Relaxed structures from a DFT study of the gas-phase ligand exchange TaCl5 + SiH(CH3)3 → TaHCl4 + SiCl(CH3)3

They can include metastable forms and fragments. Learned potentials proposed many of the starting structures.

The reactants' complex (3 C, 5 Cl, 10 H, 1 Si and 1 Ta atoms, singlet), relaxed in ωB97X-D3(BJ):
20
pbc="F F F"
Ta 0.18 0.143 2.616
Cl -1.615 -1.252 2.124
Cl 1.59 -1.657 2.232
Cl 1.991 1.554 2.32
Cl -1.22 1.952 2.241
Cl 0.103 0.076 4.871
C 1.295 0.982 -1.665
H 1.198 0.899 -2.76
H 2.298 0.628 -1.381
H 1.217 2.046 -1.392
Si -0.021 -0.017 -0.815
H 0.311 0.247 0.641
C -1.737 0.629 -1.085
H -1.796 1.705 -0.862
H -2.028 0.477 -2.137
H -2.462 0.104 -0.446
C 0.149 -1.844 -1.078
H -0.068 -2.085 -2.132
H -0.553 -2.403 -0.443
H 1.17 -2.184 -0.849
